Relaxed structures: amorphous As25Sb14Se61

A learned potential made each cell by melting and quenching, and DFT then relaxed it at 0 K.

A cell of the glass, with its volume free (As24Sb14Se60), relaxed in r2SCAN+rVV10:
98
Lattice="14.3808 0 0 0 14.3808 0 0 0 14.3808" pbc="T T T"
As 6.514 4.695 0.037
Se 12.421 4.669 0.245
Sb 8.171 0.751 0.313
Se 0.59 1.987 0.556
Se 4.502 3.565 0.774
Se 8.719 9.013 0.837
Se 14.305 7.597 1.118
Se 0.255 14.095 1.081
As 9.049 6.7 1.328
Se 9.349 2.799 1.356
As 2.081 8.589 1.355
Se 5.051 9.751 1.386
As 12.831 2.637 1.495
Se 6.808 5.978 2.038
As 3.764 11.588 2.272
Se 9.443 13.449 2.391
Se 1.52 10.682 2.501
As 7.178 12.663 2.566
As 9.495 9.96 2.97
Se 4.311 0.615 3.09
Se 2.889 7.096 3.136
Sb 11.534 6.828 3.376
Se 13.58 3.765 3.532
Sb 5.18 8.372 3.606
Sb 1.68 3.163 3.829
Se 7.519 10.785 4.079
Se 6.37 14.289 4.168
Se 12.118 14.309 4.181
Se 1.088 0.592 4.275
Se 9.389 8.018 4.342
Sb 9.767 1.018 4.46
Se 10.497 4.861 4.755
As 3.22 14.084 5.032
Se 13.323 7.41 5.184
Se 4.106 10.19 5.193
As 1.959 9.054 5.453
As 13.729 11.816 5.9
Se 8.634 13.558 5.865
Sb 13.276 1.172 6.128
Se 7.189 2.68 6.177
Se 1.173 4.172 6.173
As 3.259 5.418 6.33
Se 3.925 1.436 6.533
Se 11.734 10.504 6.485
Sb 12.254 5.56 6.648
Se 6.718 6.425 6.658
Se 10.797 2.152 6.99
Se 1.062 10.623 7.138
Se 2.469 7.507 7.31
As 7.468 0.709 7.46
Sb 8.494 4.708 7.533
As 10.468 12.094 7.71
Se 13.477 13.434 7.667
Se 8.647 10.493 7.813
Se 10.553 7.116 7.908
Se 2.341 0.704 8.104
Se 5.5 12.584 8.304
Se 3.738 4.452 8.455
As 4.623 10.359 8.585
Se 9.514 1.152 8.725
Sb 5.547 6.294 9.01
As 13.187 3.579 9.302
Se 13.994 5.883 9.519
Se 5.42 1.615 9.813
Se 7.448 4.764 9.932
Sb 3.873 13.894 9.915
Se 13.075 9.16 9.969
Se 2.676 10.804 9.997
As 8.083 10.947 10.109
Se 11.007 3.973 10.21
Se 6.2 9.38 10.229
Sb 11.607 6.647 10.253
Se 10.985 12.23 10.337
As 12.817 0.586 10.871
As 7.242 0.579 11.027
Se 14.284 2.48 11.147
Se 9.227 9.081 11.208
As 11.387 10.112 11.248
Se 2.606 7.512 11.473
Se 0.014 13.318 11.636
Sb 3.51 9.858 12.258
Se 6.129 13.172 12.298
Se 7.357 2.34 12.628
Se 2.015 4.403 12.661
Se 5.507 6.21 12.744
As 4.083 3.174 12.761
Sb 14.131 8.296 12.824
Se 3.007 1.009 12.913
Se 9.84 13.921 13.045
As 11.877 0.777 13.199
Se 1.121 10.459 13.189
Sb 10.294 3.704 13.441
Se 9.088 6.099 13.361
As 3.216 6.351 13.493
Se 11.984 9.721 13.497
As 13.24 13.149 13.761
As 4.846 14.33 14.052
Se 3.422 12.426 14.341

A cell of the glass, with its volume free (As26Sb14Se62), relaxed in r2SCAN+rVV10:
102
Lattice="14.4521 0 0 0 14.4521 0 0 0 14.4521" pbc="T T T"
As 7.24 0.942 0.016
Se 1.35 5.888 0.179
Se 14.443 9.566 0.489
Se 9.565 1.305 0.632
Sb 2.045 3.39 0.554
Se 1.189 13.547 0.557
As 12.222 10.457 0.832
As 3.22 0.378 0.898
Se 7.133 13.131 0.968
As 4.3 10.792 1.495
As 12.494 4.698 1.613
Se 8.141 9.913 1.602
Se 5.992 1.996 1.828
Sb 9.647 13.403 1.865
Se 10.325 5.84 1.989
Se 3.004 8.816 2.066
Sb 7.919 3.953 2.164
Se 6.448 6.075 2.503
Se 12.306 2.485 2.552
Se 12.681 13.306 2.655
As 0.757 9.459 2.779
Se 3.122 3.836 2.93
As 6.144 9.852 2.956
Se 3.703 13.705 2.968
Se 0.249 7.117 3.169
Sb 6.35 14.124 3.644
As 1.638 2.219 3.882
Se 8.868 0.356 3.98
As 12.494 11.207 3.984
Se 6.491 11.594 4.511
As 13.895 14.309 4.532
Se 10.161 11.221 4.708
As 12.392 3.186 4.878
As 6.538 5.958 4.924
Se 12.074 8.286 5.106
As 8.848 3.469 5.201
Se 6.39 3.559 5.193
Se 0.256 3.763 5.184
As 3.187 7.725 5.335
Se 8.958 5.886 5.384
As 14.165 7.158 5.525
Se 3.255 1.793 5.619
Se 12.191 0.972 5.8
Se 13.694 12.303 5.842
Se 6.01 0.428 6.246
Se 1.189 8.911 6.215
Se 3.262 5.707 6.57
Se 4.832 8.971 6.675
Se 2.186 0.173 6.993
Sb 8.487 0.219 7.127
Sb 10.552 12.247 7.113
Sb 3.855 12.581 7.127
As 10.881 8.622 7.22
Se 9.339 2.704 7.421
Se 8.123 11.229 7.626
Se 12.135 10.417 8.129
Se 12.718 3.799 8.215
Se 6.608 5.716 8.334
Se 1.658 11.624 8.254
As 10.796 5.202 8.431
Sb 0.332 5.409 8.574
Sb 4.486 7.255 8.57
Se 1.672 3.147 8.724
Se 12.041 7.262 8.831
Se 4.767 12.964 9.535
Se 13.799 14.117 9.518
Se 11.463 0.023 9.575
Se 8.045 0.203 9.679
Se 1.132 8.698 9.755
Sb 7.227 12.102 9.919
Se 5.019 2.665 10.028
Se 5.987 9.34 10.051
As 2.633 10.635 10.209
As 6.21 4.704 10.504
Sb 8.031 7.905 10.607
Se 8.267 3.394 10.67
Sb 14.123 1.914 10.82
As 2.89 3.592 10.807
Se 10.115 4.828 10.804
Se 9.64 9.93 10.883
Se 14.387 5.572 11.16
Se 1.426 12.227 11.642
Se 3.527 7.189 11.831
Se 13.101 10.308 11.767
Se 2.025 1.614 11.914
As 1.144 7.561 11.887
As 11.377 8.663 11.937
Sb 10.745 0.589 12.09
Se 13.098 0.823 13.062
Se 10.35 12.609 13.121
Se 7.472 7.566 13.202
As 12.651 12.007 13.413
Se 4.346 13.624 13.562
Se 4.271 3.793 13.743
As 7.439 9.927 13.718
As 2.554 11.967 13.745
Se 11.894 4.072 13.827
Se 5.028 9.843 13.85
Se 8.004 4.15 14.034
As 10.002 5.617 14.027
Sb 3.889 6.377 14.273
Se 10.79 8.844 14.298

A cell of the glass, with its volume free (As24Sb14Se60), relaxed in r2SCAN+rVV10:
98
Lattice="14.3594 0 0 0 14.3594 0 0 0 14.3594" pbc="T T T"
Se 5.301 7.584 0.118
As 11.295 3.285 0.416
Sb 1.578 13.3 0.377
Se 8.648 9.146 0.494
Se 12.816 0.132 0.717
Se 6.203 3.408 0.731
Se 7.351 11.161 0.669
Sb 5.212 13.274 0.661
Se 14.355 4.282 1.05
Sb 12.776 6.372 1.506
Se 3.127 4.838 1.635
Se 3.349 0.509 1.695
As 13.651 10.786 1.672
Se 11.572 9.571 1.757
As 8.17 2.649 1.972
Sb 9.643 13.709 2.149
As 12.485 2.001 2.255
As 5.385 4.732 2.544
Se 12.785 12.931 2.552
Se 7.236 0.522 2.658
Se 10.935 5.13 2.891
Se 2.426 8.42 2.901
Sb 7.011 11.348 3.278
Se 7.225 8.787 3.465
As 3.956 10.173 3.525
Se 10.621 1.247 3.622
Se 14.07 6.737 3.787
As 2.549 4.085 3.884
Se 4.668 2.88 4.039
Se 9.362 11.993 4.107
Se 2.183 11.649 4.291
Sb 0.781 9.48 4.647
Se 12.863 10.742 4.953
Se 3.386 6.007 5.073
Sb 12.047 5.675 5.214
Se 10.487 7.81 5.212
Se 14.019 0.503 5.584
Se 9.364 3.901 5.665
Se 4.638 9.742 5.848
Se 6.75 6.523 5.88
As 6.946 8.956 5.859
Se 12.681 2.344 6.138
As 4.815 4.644 6.524
Sb 7.799 1.918 6.638
As 11.791 9.207 6.645
Se 1.356 8.617 6.997
Se 0.462 5.245 7.071
Se 3.97 12.97 7.137
Se 10.005 10.725 7.197
Sb 12.876 13.167 7.237
Se 3.411 2.746 7.282
As 6.397 12.648 7.336
Se 9.65 0.194 7.359
Sb 8.627 5.562 7.517
As 0.024 3.006 7.774
Se 0.84 12.286 7.99
Se 4.183 5.964 8.512
As 14.354 10.053 8.463
Se 7.308 3.521 8.603
Se 6.54 10.737 8.722
Se 6.456 0.136 8.95
Se 12.082 7.193 8.968
As 2.815 4.14 9.132
As 3.988 14.311 9.152
Se 12.869 0.426 9.302
As 10.608 1.302 9.278
Sb 3.831 10.459 9.372
As 9.695 10.763 9.628
Sb 14.335 6.042 9.718
Se 13.272 3.661 9.82
Se 8.977 8.496 10.129
Se 1.269 9.277 10.267
Se 11.962 10.963 10.431
Se 10.053 4.969 10.586
Se 3.712 12.599 10.806
Se 4.333 2.972 10.903
Se 6.617 5.953 10.948
Se 9.692 14.115 10.941
As 10.877 7.203 11.046
Se 5.15 9.198 11.29
As 11.655 13.053 11.789
Se 2.913 6.134 11.921
As 8.249 4.585 12.112
As 4.896 4.883 12.31
Se 13.451 6.149 12.449
Se 1.606 0.513 12.652
Se 12.432 2.422 12.846
As 3.613 8.307 12.879
Se 5.631 0.407 12.957
As 14.32 4.008 12.971
As 7.356 7.9 13.151
Se 10.146 12.123 13.418
Sb 11.341 9.821 13.512
Sb 3.586 1.932 13.556
Se 13.835 10.915 13.658
Se 8.807 6.135 13.928
Se 3.422 11.54 14.236
Se 9.346 1.906 14.35

A cell of the glass, with its volume free (As26Sb14Se62), relaxed in r2SCAN+rVV10:
102
Lattice="14.6214 0 0 0 14.6214 0 0 0 14.6214" pbc="T T T"
As 8.103 8.489 0.038
Sb 5.884 11.379 0.23
As 11.897 11.743 0.333
Se 8.031 6.126 0.436
Sb 8.741 1.259 0.518
As 1.571 14.503 0.482
Se 8.231 12.399 0.594
Se 0.529 2.008 0.868
Se 14.223 11.94 0.965
Se 4.569 5.295 1.397
Se 10.078 8.976 1.399
Se 6.536 2.352 1.469
Se 1.082 5.84 1.556
Se 6.394 9.228 1.656
Sb 3.111 7.414 1.865
As 13.967 7.484 1.968
As 11.093 3.786 2.23
Se 4.612 12.614 2.158
As 6.625 6.065 2.373
Se 10.341 1.517 2.546
Se 11.212 12.46 2.506
Sb 8.993 10.996 2.62
As 13.77 1.269 2.709
Se 0.514 9.322 2.994
As 7.521 3.843 3.084
Se 13.191 3.505 3.37
As 4.078 10.872 3.733
As 4.959 1.518 4.334
Se 0.817 0.97 4.424
Se 3.49 7.162 4.455
Se 5.827 3.7 4.802
Se 6.839 0.079 4.919
As 9.017 8.253 4.9
Se 2.727 12.532 4.855
Sb 14.158 13.379 5.038
Se 14.416 6.204 5.15
Se 11.354 7.731 5.211
Se 6.027 11.038 5.21
Sb 1.304 8.328 5.311
Se 8.426 5.968 5.455
Sb 10.306 13.171 5.638
As 10.767 5.417 5.681
Se 12.184 0.281 5.962
Se 11.697 10.987 5.975
As 6.141 8.871 6.258
Se 4.076 1.409 6.604
Sb 1.473 4.997 6.769
Se 8.405 9.364 6.996
As 6.166 0.338 7.228
Sb 2.257 11.368 7.186
Se 0.4 13.173 7.47
Se 13.404 8.435 7.697
Se 7.44 2.342 7.86
Se 2.503 7.032 7.906
Se 9.02 13.346 7.901
Se 10.75 5.366 8.091
Sb 12.523 3.485 8.29
Se 4.934 9.246 8.338
Sb 12.603 10.799 8.424
Sb 9.653 1.166 8.555
As 5.747 11.469 8.816
Se 3.738 12.793 8.755
Se 14.577 4.992 8.881
Se 6.769 6.168 9.156
Sb 0.372 7.92 9.729
Se 0.353 1.371 9.837
Se 10.498 10.067 9.78
Se 12.352 13.909 10.11
Se 0.909 10.503 10.186
Sb 8.307 4.557 10.546
Se 11.825 3.164 10.749
As 7.303 7.936 10.72
Se 3.818 1.324 10.779
As 7.184 14.17 10.909
Se 9.086 0.988 11.112
Se 12.916 7.345 11.204
Se 5.768 11.24 11.218
Se 8.044 11.952 11.347
As 13.14 1.183 11.376
Se 1.804 4.437 11.356
As 2.88 9.781 11.436
As 4.877 5.436 11.585
As 1.745 2.044 11.698
Se 9.169 6.755 11.722
Se 2.174 7.486 11.654
As 10.762 12.916 11.709
Se 11.593 10.613 11.8
Se 6.498 3.818 12.249
Se 5.588 7.618 12.469
As 4.059 14.265 12.554
Se 0.86 13.937 12.839
Se 6.388 0.023 13.12
Se 3.235 4.762 13.247
As 13.992 6.514 13.211
As 0.273 11.604 13.283
Se 2.464 10.705 13.665
Se 9.57 3.35 13.796
Se 11.552 13.878 13.77
Se 11.881 5.909 14.291
Se 13.855 8.595 14.403
Se 3.591 1.021 14.461
As 11.873 3.505 14.5

A cell of the glass, with its volume free (As24Sb14Se60), relaxed in r2SCAN+rVV10:
98
Lattice="14.1412 0 0 0 14.1412 0 0 0 14.1412" pbc="T T T"
Sb 7.307 7.044 0.009
Sb 3.282 5.574 0.207
Se 8.891 2.159 0.263
Se 0.87 12.782 0.991
Se 6.183 4.944 1.11
Sb 11.961 8.148 1.094
Se 4.765 8.782 1.128
As 13.403 0.393 1.226
Se 7.105 13.585 1.233
Se 12.078 4.266 1.256
As 9.648 4.193 1.426
Se 10.685 10.35 1.644
Se 0.137 9.297 1.787
Se 3.72 0.898 1.887
As 7.496 1.657 2.157
Se 8.131 7.995 2.334
Sb 4.892 12.682 2.313
As 6.385 9.795 2.503
Sb 10.074 13.309 2.63
Se 1.007 3.764 2.754
As 12.938 2.999 3.146
Se 12.597 13.386 3.215
As 0.483 6.155 3.281
As 1.819 0.47 3.357
Sb 6.116 6.223 3.531
Sb 2.85 9.316 3.505
Se 2.791 6.7 3.623
Se 11.474 7.506 3.59
Se 9.37 1.44 3.769
As 11.397 9.901 3.946
Se 8.175 4.872 4.349
Se 2.269 12.474 4.392
Se 5.23 9.44 4.645
Se 5.817 13.615 4.81
Se 4.668 4.436 4.936
Se 9.247 10.047 5.043
As 9.107 12.457 5.039
As 6.678 3.144 5.167
Se 12.377 4.305 5.209
Se 2.978 1.615 5.287
Se 0.147 5.617 5.611
As 11.722 0.985 5.963
Se 1.673 8.981 6.007
As 3.816 13.525 5.997
Se 10.913 12.932 6.595
Se 0.532 10.968 6.815
Se 6.579 6.699 6.881
Se 13.789 0.336 7.163
Sb 1.141 2.436 7.219
Sb 4.031 6.992 7.316
As 8.405 1.264 7.548
Se 10.534 2.385 7.548
Se 7.131 3.32 7.539
Se 9.84 7.017 7.578
Se 6.834 11.084 7.568
As 4.47 10.831 7.872
As 7.768 7.999 8.524
Se 3.932 4.793 8.784
Sb 13.141 6.709 8.758
Se 13.582 10.31 8.787
As 2.151 13.314 9.002
Se 2.699 1.504 9.101
Se 13.353 4.089 9.143
Se 4.43 8.798 9.202
Se 9.731 10.706 9.169
As 9.864 5.504 9.456
Se 1.306 7.45 9.619
As 7.613 11.683 9.812
Se 4.236 12.345 9.778
Se 8.154 1.032 9.957
As 5.966 1.999 10.185
Se 11.352 13.828 10.183
Se 7.842 6.36 10.372
As 1.15 10.456 10.577
Sb 2.359 5.339 10.764
Se 11.625 6.648 10.92
Se 0.939 12.895 11.099
Se 6.547 9.972 11.23
Sb 10.886 11.288 11.441
As 13.015 4.224 11.572
Se 10.851 3.108 11.848
Se 6.444 3.809 11.776
As 12.05 1.031 11.892
Se 0.067 1.922 11.884
Se 5.421 0.503 12.07
Se 4.034 6.814 12.152
Se 13.771 9.797 12.289
Se 8.88 12.575 12.496
Se 9.718 9.102 12.743
As 7.84 10.503 13.223
Se 3.073 3.191 13.297
As 5.456 2.488 13.498
Sb 2.611 13.878 13.475
Se 0.679 6.26 13.75
Se 9.64 5.806 13.785
Sb 1.515 8.721 13.794
Se 11.695 13.787 13.801
Se 3.998 11.81 13.866

A cell of the glass, with its volume free (As26Sb14Se62), relaxed in r2SCAN+rVV10:
102
Lattice="14.469 0 0 0 14.469 0 0 0 14.469" pbc="T T T"
Se 9.957 2.877 0.035
Sb 4.926 0.835 0.135
Se 2.462 12.598 0.162
As 9.316 6.586 0.341
Se 11.184 12.408 0.393
As 11.904 10.087 0.573
Se 14.272 10.447 0.68
Se 5.66 12.838 0.681
Se 13.99 2.046 0.795
As 3.836 5.483 0.848
Sb 8.017 13.945 0.804
As 0.261 4.308 1.163
As 7.077 3.78 1.358
Se 11.338 6.677 1.646
Se 2.517 3.689 1.776
As 10.709 3.399 2.248
Se 6.258 1.687 2.266
Se 8.342 11.27 2.536
Se 5.495 5.175 2.602
Se 2.618 8.463 2.603
Sb 2.995 12.335 2.686
Se 10.52 1.003 2.775
Se 2.724 0.458 2.87
As 10.037 8.446 2.91
Se 6.085 8.644 2.903
Se 11.863 9.964 2.974
Se 8.63 4.288 3.173
As 0.661 7.363 3.515
As 6.232 10.909 3.667
Se 0.627 11.825 3.674
As 4.236 7.645 4.2
Se 13.903 2.371 4.565
As 13.179 0.049 4.736
Se 1.748 5.724 4.946
Se 12.415 5.771 5.003
Sb 9.264 11.869 5.035
Sb 9.38 1.401 5.094
Se 7.68 13.941 5.216
Se 10.19 8.421 5.29
Sb 2.843 1.057 5.418
Se 0.022 8.784 5.381
Se 5.161 2.343 5.652
As 7.957 7.628 5.796
Sb 11.97 3.427 5.929
Se 7.175 10.559 5.907
As 1.363 12.013 5.979
Se 3.647 13.079 6
Se 4.007 9.096 6.18
Se 11.338 0.119 6.327
Se 8.564 5.264 6.35
Sb 14.283 6.529 6.633
Se 0.043 13.899 6.702
Se 5.199 5.897 6.902
As 4.19 3.753 7.312
As 3.269 7.233 7.571
Se 10.932 11.276 7.642
Se 8.066 8.249 8.108
Se 13.228 3.454 8.22
Se 9.568 2.876 8.414
As 8.5 5.89 8.645
Se 13.395 9.138 8.626
Se 6.067 12.192 8.61
Se 1.97 2.169 8.926
As 3.976 13.35 8.907
Se 6.525 1.258 9.002
Se 2.509 11.429 8.957
Se 10.881 6.212 9.109
Se 9.244 13.753 9.114
As 5.566 3.428 9.408
As 11.05 9.647 9.353
Sb 11.779 13.234 9.633
As 11.349 3.934 9.684
Se 4.076 8.097 9.737
Se 1.094 0.328 10.148
Se 0.912 6.12 10.059
As 8.693 1.411 10.154
As 0.263 8.472 10.491
Se 3.462 3.065 10.569
Sb 6.792 12.647 11.07
As 2.977 6.493 11.218
Se 11.371 11.18 11.179
Se 6.671 10.056 11.311
Sb 13.827 1.847 11.392
Sb 2.855 11.183 11.539
Se 4.237 13.49 11.499
Se 0.418 12.118 11.673
Se 8.282 4.712 11.848
Se 11.882 0.278 11.947
Se 13.069 7.962 12.135
As 6.095 5.758 12.242
Se 2.269 8.121 12.988
Se 9.582 8.287 13.093
Se 7.132 1.004 13.229
As 10.242 4.922 13.23
Se 0.481 4.924 13.309
Se 0.895 1.371 13.471
Se 9.257 12.357 13.476
Se 4.847 4.099 13.551
Sb 7.434 9.598 13.736
As 0.193 7.279 13.839
Se 5.981 7.373 13.994
Sb 14.384 12.842 14.136
